Relaxed structures: amorphous Ga50Mg30Zn20 oxide

A learned potential made each cell by melting and quenching, and DFT then relaxed it at 0 K.

A cell of the glass, with its volume free (Ga22Mg13O55Zn9), relaxed in r2SCAN+rVV10:
99
Lattice="10.5027 0 0 0 10.5027 0 0 0 10.5027" pbc="T T T"
O 8.746 6.193 0.048
O 10.29 1.714 0.254
O 5.981 6.404 0.258
Ga 8.49 2.107 0.399
Ga 5.989 0.139 0.523
O 2.756 10.416 0.521
Zn 7.428 7.71 0.647
O 5.273 8.97 0.824
Mg 3.276 1.708 0.868
O 7.723 0.538 1.039
O 0.748 4.602 0.979
O 3.42 5.268 1.132
O 8.248 3.737 1.187
Ga 9.927 5.791 1.351
O 0.294 7.487 1.42
Mg 1.309 9.305 1.367
O 5.038 1.355 1.588
Ga 5.072 5.865 1.75
O 2.086 2.529 2.122
Ga 2.143 4.426 2.269
O 7.957 8.312 2.347
O 0.134 10.423 2.431
Ga 4.465 8.926 2.513
Mg 8.742 10.081 2.453
O 5.83 4.442 2.579
Ga 7.636 3.959 2.904
O 2.605 8.775 2.919
Ga 0.847 1.466 3.049
O 8.898 5.542 2.991
O 4.807 7.142 3.077
Ga 5.824 1.314 3.247
Zn 0.929 7.475 3.256
O 7.442 2.147 3.423
O 1.311 5.58 3.575
Ga 8.37 7.22 3.724
O 5.565 9.991 3.697
O 10.153 2.677 3.78
O 3.369 4.141 3.837
Zn 10.274 4.519 4.137
Ga 5.242 4.209 4.345
O 8.501 10.299 4.422
O 1.988 0.839 4.483
O 5.017 2.33 4.639
O 9.945 7.78 4.561
Zn 3.021 2.4 4.723
O 7.072 4.645 4.725
Zn 2.45 9.382 4.774
Mg 8.759 1.77 4.851
Ga 5.11 7.192 4.925
O 6.91 7.601 4.913
Zn 2.575 5.258 5.167
Ga 7.043 9.463 5.233
O 4.656 5.535 5.662
O 3.883 8.277 5.789
Ga 9.782 9.703 5.771
O 9.718 5.051 5.908
O 1.048 9.222 6.159
O 10.011 1.074 6.272
Ga 7.987 4.558 6.33
Mg 10.496 7 6.31
Mg 5.488 1.69 6.383
Mg 1.454 0.801 6.458
O 7.82 2.69 6.473
O 2.174 3.075 6.483
O 6.259 10.487 6.518
O 1.697 6.062 6.614
O 8.354 8.928 6.693
O 3.659 0.799 6.96
Zn 0.73 4.39 7.09
Mg 4.653 9.545 7.216
Mg 3.046 7.176 7.397
Zn 5.321 5.128 7.508
Ga 9.104 2.158 7.728
O 4.971 3.091 7.66
O 7.21 5.51 7.745
Ga 3.101 2.309 7.917
Ga 7.873 7.424 7.938
O 6.032 8.122 7.91
O 9.687 6.973 8.016
Mg 7.326 9.95 8.239
O 10.397 3.323 8.373
O 1.539 0.844 8.494
O 3.465 8.66 8.595
O 8.853 0.583 8.653
O 3.942 5.889 8.656
Ga 6.034 2.494 9.115
O 5.823 0.65 9.243
O 7.825 2.9 9.261
Ga 2.381 9.876 9.339
Ga 10.434 0.39 9.482
Zn 5.044 7.684 9.544
O 8.037 8.58 9.538
O 2.822 3.017 9.685
Mg 9.867 7.711 9.806
O 0.632 9.236 9.878
Ga 3.865 4.593 9.959
Mg 0.778 3.25 10.109
Mg 7.386 4.819 10.147
O 5.525 3.851 10.218

A cell of the glass, with its volume free (Ga22Mg13O55Zn9), relaxed in r2SCAN+rVV10:
99
Lattice="10.5459 0 0 0 10.5459 0 0 0 10.5459" pbc="T T T"
Zn 6.553 0.95 0
Ga 4.059 3.625 0.422
O 2.306 3.449 0.748
O 4.694 5.318 0.833
O 5.429 2.403 0.916
O 1.756 6.634 0.86
Zn 6.612 5.513 0.986
O 5.965 9.925 1.021
O 3.09 0.745 1.226
Mg 0.902 4.855 1.212
O 3.773 8.514 1.254
Mg 1.764 8.497 1.367
O 7.898 1.24 1.678
Mg 9.106 7.075 1.808
Zn 9.698 1.879 1.897
Ga 7.752 9.899 1.882
Mg 3.584 6.435 2.044
Ga 4.337 10.174 1.972
O 7.509 4.074 2.073
Mg 1.896 2.155 2.188
O 9.315 8.953 2.332
Ga 6.577 2.538 2.395
O 0.17 3.347 2.548
O 7.281 6.794 2.457
O 0.565 0.734 2.574
O 10.321 5.94 2.691
O 2.488 5.556 3.446
O 1.638 8.646 3.356
Ga 0.125 9.75 3.379
Zn 7.154 5.157 3.638
O 6.865 9.656 3.574
O 2.961 2.643 3.714
O 4.656 7.297 3.741
Ga 6.383 7.818 3.697
Ga 10.105 4.503 3.822
O 4.103 10.321 3.767
Zn 1.063 6.83 3.859
O 6.116 2.012 4.091
Ga 2.505 4.153 4.595
Mg 3.452 8.624 4.581
O 5.686 4.736 4.694
Zn 3.098 1.123 4.792
O 8.662 5.008 4.837
Mg 5.692 0.228 4.909
O 9.842 10.115 4.967
Zn 8.146 9.446 5.187
O 0.745 4.273 5.324
O 7.298 7.7 5.331
Ga 5.273 3.12 5.443
Mg 4.507 5.995 5.542
O 10.503 7.237 5.496
O 2.931 7.17 5.858
O 1.656 0.657 5.959
O 3.575 4.14 6.126
Ga 10.369 0.854 6.151
Zn 8.25 3.839 6.226
O 4.495 9.338 6.244
O 4.422 1.61 6.272
O 9.04 2.05 6.251
Zn 8.776 6.725 6.278
O 6.997 10.455 6.51
Ga 1.305 7.301 6.669
O 6.655 3.083 6.917
Mg 6.446 8.383 7.063
Ga 0.497 4.569 7.155
O 5.32 6.682 7.245
Ga 7.715 1.343 7.461
Ga 3.946 7.973 7.528
Mg 3.124 2.829 7.64
O 9.224 4.959 7.569
Ga 1.819 10.344 7.585
Mg 4.885 0.261 7.679
O 8.194 7.872 7.826
O 2.056 8.575 7.832
O 1.089 2.995 7.92
O 10.522 10.485 7.855
O 1.19 6.032 8.007
O 2.948 0.808 8.659
Ga 6.103 3.258 8.709
O 5.286 9.218 8.698
O 6.184 1.4 8.757
O 8.823 1.618 8.995
O 4.358 3.781 9.009
Mg 5.15 5.86 9.122
Ga 10.402 2.648 9.272
O 3.715 7.208 9.307
Ga 8.827 5.159 9.418
O 7.002 4.668 9.491
Mg 1.793 7.151 9.535
Ga 7.941 7.968 9.605
Ga 9.919 10.427 9.651
Ga 2.086 0.463 10.32
O 10.098 4.147 10.256
O 6.363 7.212 10.273
Ga 4.911 8.382 10.298
O 1.065 9.395 10.278
O 9.052 6.703 10.411
O 8.385 9.642 10.36
O 0.401 1.329 10.452

A cell of the glass, with its volume free (Ga22Mg14O56Zn9), relaxed in r2SCAN+rVV10:
101
Lattice="10.5722 0 0 0 10.5722 0 0 0 10.5722" pbc="T T T"
Ga 1.195 3.815 0.114
O 8.131 6.784 0.238
O 2.822 10.513 0.207
Ga 0.959 0.701 0.507
Zn 8.467 1.935 0.526
O 5.97 8.418 0.527
O 4.171 2.449 0.739
O 7.704 3.761 0.738
Ga 8.943 5.135 0.742
O 7.352 0.431 0.889
Ga 6.277 6.654 0.894
Ga 1.768 7.366 1.243
O 10.119 1.594 1.254
O 3.396 8.297 1.568
Zn 9.129 7.685 1.821
Ga 6.504 9.728 1.821
O 1.263 3.651 1.985
Zn 2.909 2.385 2.149
Ga 3.094 10.062 2.245
O 4.872 0.007 2.277
O 1.79 0.821 2.345
O 0.376 8.084 2.274
O 2.685 6.14 2.353
Zn 7.453 3.92 2.636
O 8.902 5.646 2.558
O 5.799 6.254 2.639
O 7.723 8.62 2.738
Mg 0.044 1.756 3.148
Ga 4.137 7.14 3.139
Ga 2.041 4.737 3.294
Zn 5.299 1.391 3.594
O 8.946 3.008 3.703
O 3.408 3.522 3.69
O 6.144 3.223 3.797
Ga 0.774 8.973 3.888
O 2.614 9.164 3.877
O 7.043 0.64 4.008
O 10.207 10.398 4.003
Zn 9.79 4.765 4.094
Mg 6.891 7.315 4.077
O 5.202 8.37 4.146
Mg 8.382 9.847 4.118
Ga 4.937 4.393 4.639
O 1.032 5.124 4.739
Ga 7.75 2.117 4.847
O 3.832 6.015 4.81
O 3.866 0.878 4.918
O 0.788 2.187 4.93
Ga 4.115 9.578 5.089
Mg 2.653 2.438 5.21
O 0.572 7.907 5.363
O 8.15 8.348 5.427
O 6.305 5.779 5.455
Zn 10.531 0.707 5.803
O 9.222 5.573 5.862
Mg 2.06 6.699 5.852
O 4.682 3.241 6.094
O 8.505 0.787 6.235
Ga 9.593 7.394 6.155
O 7.523 3.181 6.382
Ga 4.939 6.824 6.388
O 3.61 8.259 6.376
Mg 0.61 4.257 6.567
Ga 7.603 5.008 6.578
O 5.451 10.245 6.561
Mg 7.284 9.585 6.736
Mg 4.583 1.373 6.804
O 2.254 3.25 7.017
O 1.236 5.958 7.493
O 0.454 10.469 7.512
Ga 8.615 2.165 7.568
O 10.247 2.877 7.632
Ga 3.814 4.003 7.556
O 6.091 7.881 7.567
O 4.092 5.783 7.671
Ga 4.678 9.159 7.903
Mg 1.3 1.836 8.025
O 9.536 7.682 8.027
O 3.064 0.801 8.052
O 7.607 5.338 8.359
Ga 9.806 9.531 8.595
O 7.993 9.666 8.571
Zn 7.574 7.309 8.768
Zn 1.974 9.715 8.822
O 4.793 3.072 8.897
Mg 10.557 6.258 8.941
Mg 2.657 6.493 8.87
O 3.386 8.363 8.996
O 7.673 2.08 9.138
Mg 6.785 3.899 9.443
O 5.117 10.484 9.358
Mg 6.954 0.295 9.619
Ga 3.787 1.299 9.766
O 1.597 2.149 9.974
O 2.65 4.796 10.027
O 0.318 9.836 10.05
O 10.265 4.732 10.17
O 1.223 7.117 10.151
O 5.601 5.291 10.442
Ga 4.249 4.091 10.479
Mg 4.253 9.107 10.57

A cell of the glass, with its volume free (Ga22Mg13O55Zn9), relaxed in r2SCAN+rVV10:
99
Lattice="10.4474 0 0 0 10.4474 0 0 0 10.4474" pbc="T T T"
Ga 6.572 3.855 0.045
Mg 7.793 6.671 0.095
Mg 0.106 9.39 0.053
Mg 6.06 9.669 0.113
O 1.56 0.462 0.247
O 7.096 2.1 0.441
O 3.249 6.14 0.449
O 6.008 5.613 0.785
Zn 3.486 2.701 0.879
O 1.311 8.125 0.885
Ga 2.914 9.955 0.992
Ga 0.174 6.686 1.136
O 9.438 0.112 1.182
O 4.117 0.907 1.528
Zn 0.544 1.635 1.538
O 5.255 3.355 1.52
O 8.899 6.722 1.75
O 6.549 10.104 1.924
Ga 2.747 7.183 1.987
Ga 6.197 1.686 2.077
O 2.108 2.832 2.22
Ga 5.205 4.96 2.547
O 1.305 6.07 2.523
O 3.238 8.949 2.502
Ga 8.327 10.331 2.598
O 9.543 4.177 3.044
O 4.137 6.426 3.014
Mg 4.881 9.923 2.972
Mg 1.095 4.24 3.108
O 7.805 1.654 3.189
Ga 8.485 5.723 3.259
Zn 3.5 1.987 3.384
O 0.171 1.407 3.451
O 6.666 5.637 3.549
O 5.332 1.236 3.833
Ga 9.242 2.556 3.861
O 4.355 3.776 3.926
O 0.394 8.49 3.916
O 8.201 9.499 4.238
Mg 0.988 10.289 4.237
Zn 1.138 6.781 4.433
Mg 5.387 6.891 4.467
O 5.275 8.899 4.634
O 9.096 6.529 4.819
O 2.828 0.355 4.876
O 1.443 4.841 4.963
Ga 9.449 8.436 5.113
Mg 5.475 2.763 5.196
Mg 6.687 10.306 5.168
Zn 3.32 4.68 5.252
Ga 3.631 9.171 5.426
O 2.43 7.799 5.615
O 9.332 2.88 5.688
O 0.125 10.233 6.006
O 6.669 4.257 6.107
O 4.453 6.036 6.059
O 6.62 1.536 6.258
Zn 2.459 1.605 6.342
O 3.918 2.926 6.549
Mg 0.622 4.217 6.619
Mg 8.505 6.072 6.606
Ga 7.802 3.012 6.722
Zn 9.926 1.341 6.986
O 9.582 7.9 6.99
O 7.28 9.52 7.028
Ga 3.044 6.961 7.223
O 4.313 8.769 7.229
O 1.042 2.475 7.343
Ga 5.635 5.261 7.378
O 6.926 6.542 7.507
Ga 0.932 9.436 7.469
O 1.863 5.483 7.706
O 9.63 4.933 7.76
Zn 6.08 8.163 7.815
O 2.329 0.302 7.881
Ga 6.841 0.716 7.966
O 8.344 1.992 8.167
Ga 4.371 2.703 8.322
O 1.768 8.035 8.28
Mg 0.219 6.716 8.438
Ga 8.66 8.982 8.375
O 5.019 0.948 8.607
O 4.24 6.088 8.571
Ga 3.773 9.92 8.568
O 5.775 3.821 8.722
O 10.118 10.212 8.673
Zn 1.371 1.768 9.162
O 7.537 10.205 9.437
O 2.988 3.265 9.521
Ga 9.727 4.188 9.519
Ga 2.48 5.173 9.462
O 9.332 7.757 9.67
O 6.277 7.856 9.849
Mg 8.696 1.269 10.115
O 8.151 4.761 10.147
O 0.62 5.453 10.128
O 10.29 2.557 10.198
Ga 4.888 6.702 10.22
O 4.084 9.186 10.197

A cell of the glass, with its volume free (Ga22Mg13O54Zn8), relaxed in r2SCAN+rVV10:
97
Lattice="10.4694 0 0 0 10.4694 0 0 0 10.4694" pbc="T T T"
O 3.159 2.621 0.164
Mg 1.697 8.399 0.323
Mg 7.496 10.099 0.279
O 8.827 8.601 0.536
Ga 4.158 1.092 0.562
O 6.032 1.362 0.571
Ga 1.401 2.588 0.654
O 6.066 8.964 0.908
O 3.5 7.952 0.978
O 1.211 6.623 1.103
Ga 10.364 5.402 1.202
Mg 7.252 7.279 1.196
O 3.557 5.102 1.42
O 6.308 5.326 1.395
O 8.664 0.584 1.645
O 0.866 1.131 1.551
O 8.475 3.015 1.652
Ga 9.723 9.512 1.849
O 8.856 6.072 2.003
O 1.071 9.146 2.022
O 0.757 3.822 2.055
Ga 2.783 6.639 2.051
Ga 7.102 1.726 2.17
O 3.834 0.528 2.34
Mg 7.724 4.499 2.645
Ga 4.929 4.579 2.561
Ga 2.003 0.177 2.785
Mg 9.928 2.07 2.754
Mg 5.425 9.336 2.806
O 6.098 3.137 3.001
O 6.9 7.778 3.103
O 6.507 0.461 3.44
O 3.576 3.595 3.618
O 9.365 8.964 3.564
Mg 4.782 1.769 3.684
Ga 1.789 3.338 3.695
Ga 8.617 7.064 3.658
O 2.543 6.987 3.826
O 1.352 1.591 4.024
Mg 0.792 8.208 4.095
O 5.153 5.653 4.158
O 9.242 2.922 4.405
O 7.95 5.343 4.425
O 2.22 9.627 4.393
Mg 7.786 9.756 4.523
O 10.168 6.619 4.585
O 4.964 8.662 4.693
Mg 3.268 5.442 4.842
Ga 6.12 7.209 4.795
Mg 9.846 4.778 5.235
O 1.456 4.376 5.261
O 4.161 1.348 5.423
Zn 6.47 4.674 5.393
Ga 3.28 8.379 5.359
O 7.785 7.972 5.477
Mg 2.338 0.737 5.625
Ga 8.395 2.235 5.862
O 8.25 0.41 6.11
O 0.362 8.554 6.127
O 6.711 2.986 6.21
Ga 9.393 7.422 6.293
O 3.21 6.774 6.409
O 4.087 4.144 6.522
Ga 4.977 2.426 6.587
O 6.07 6.313 6.626
Ga 2.258 3.81 6.875
O 2.809 9.626 6.915
O 1.907 2.043 7.111
O 9.731 5.779 7.154
O 9.483 2.909 7.255
Ga 4.445 5.869 7.433
Ga 1.182 9.114 7.629
Ga 8.75 10.241 7.764
O 8.608 8.412 7.948
Zn 6.785 7.6 7.972
Zn 4.235 10.253 8.036
O 0.097 0.115 8.119
Ga 0.366 1.931 8.069
O 4.98 1.549 8.185
Zn 8.99 4.449 8.443
O 2.196 4.764 8.449
Zn 0.849 6.064 8.492
O 5.161 8.522 8.489
O 0.906 7.958 9.041
Zn 6.5 2.02 9.148
O 4.866 5.285 9.128
O 8.039 0.74 9.197
O 7.465 3.669 9.395
Mg 9.243 7.402 9.559
O 0.178 2.679 9.744
O 7.346 6.698 9.671
O 9.933 5.492 9.855
Ga 6.487 5.12 10.033
O 3.536 10.184 9.964
Zn 3.362 4.511 10.052
Ga 4.67 8.658 10.258
Zn 8.875 2.215 10.419

A cell of the glass, with its volume free (Ga22Mg13O55Zn9), relaxed in r2SCAN+rVV10:
99
Lattice="10.6131 0 0 0 10.6131 0 0 0 10.6131" pbc="T T T"
O 5.536 4.692 0.195
Mg 4.858 6.491 0.177
Ga 4.806 0.124 0.38
Ga 2.161 9.759 0.61
O 0.718 0.293 0.667
Zn 1.514 6.621 0.704
O 9.178 5.29 0.835
O 3.031 3.365 0.996
O 6.453 7.201 1.036
Mg 7.241 5.381 1.081
O 0.138 2.852 1.209
O 3.246 0.64 1.427
Mg 5.193 3.159 1.467
O 3.292 6.299 1.502
Ga 9.303 7.441 1.689
Mg 9.767 0.353 1.869
O 6.926 1.496 1.91
Zn 1.782 1.956 1.869
Ga 10.375 4.512 2.103
O 5.202 9.799 2.143
O 0.301 6.588 2.226
Ga 2.864 4.68 2.294
O 2.366 8.951 2.346
O 6.741 4.096 2.483
O 9.801 9.084 2.56
Mg 6.44 8.009 2.826
O 8.111 6.794 3.046
Ga 7.946 2.661 3.114
Mg 3.424 7.464 3.141
Ga 3.531 10.304 3.058
O 1.335 4.304 3.199
O 4.246 3.887 3.272
Ga 6.343 0.392 3.393
O 9.178 1.144 3.532
O 9.225 4.007 3.514
O 5.132 6.777 3.61
Zn 0.808 8.273 3.557
O 2.196 1.274 3.741
Ga 5.658 5.078 3.699
O 7.096 9.46 4.04
Mg 9.064 9.79 4.244
O 4.665 0.691 4.272
Ga 8.459 5.526 4.33
Zn 3.671 2.425 4.489
O 2.033 6.84 4.529
O 6.928 2.004 4.572
O 3.659 8.924 4.752
Mg 0.975 5.216 4.95
O 0.454 9.626 5.011
O 6.844 4.944 5.116
Ga 1.316 0.646 5.239
O 9.804 5.881 5.52
Mg 8.835 1.526 5.554
Ga 3.144 7.45 5.878
Ga 4.213 10.333 5.85
O 4.599 3.137 5.997
Ga 6.472 3.306 6.021
O 8.579 10.287 6.125
Zn 7.037 9.184 6.155
O 0.089 1.489 6.289
O 1.79 4.196 6.441
O 2.747 0.607 6.515
O 4.226 6.079 6.51
O 8.155 2.892 6.679
O 7.441 7.382 6.689
Ga 3.564 4.388 6.916
Mg 10.246 9.846 6.872
Ga 9.098 6.698 7.042
O 5.415 9.779 7.048
Zn 0.656 2.954 7.403
Mg 5.998 6.3 7.455
O 10.369 7.911 7.524
O 2.777 8.277 7.502
O 6.285 4.332 7.793
Ga 8.215 3.742 8.275
O 8.753 5.541 8.434
Mg 2.335 0.525 8.451
Ga 1.246 8.298 8.488
Zn 4.486 8.825 8.486
O 0.629 10.125 8.554
O 3.787 3.89 8.701
O 9.973 3.219 8.876
O 5.5 7.355 9.106
O 1.612 2.155 9.239
Ga 5.558 3.535 9.369
O 7.378 2.91 9.707
Zn 10.091 5.129 9.744
O 3.477 10.035 9.76
Ga 2.408 3.713 9.901
O 1.376 5.239 9.945
Zn 10.015 9.656 10.074
Ga 10.519 1.956 10.184
Mg 7.011 8.298 10.168
O 6.445 10.189 10.211
O 1.433 8.233 10.321
O 5.219 1.918 10.487
O 9.041 0.799 10.579
Ga 7.209 1.261 10.557
O 8.947 8.193 10.61
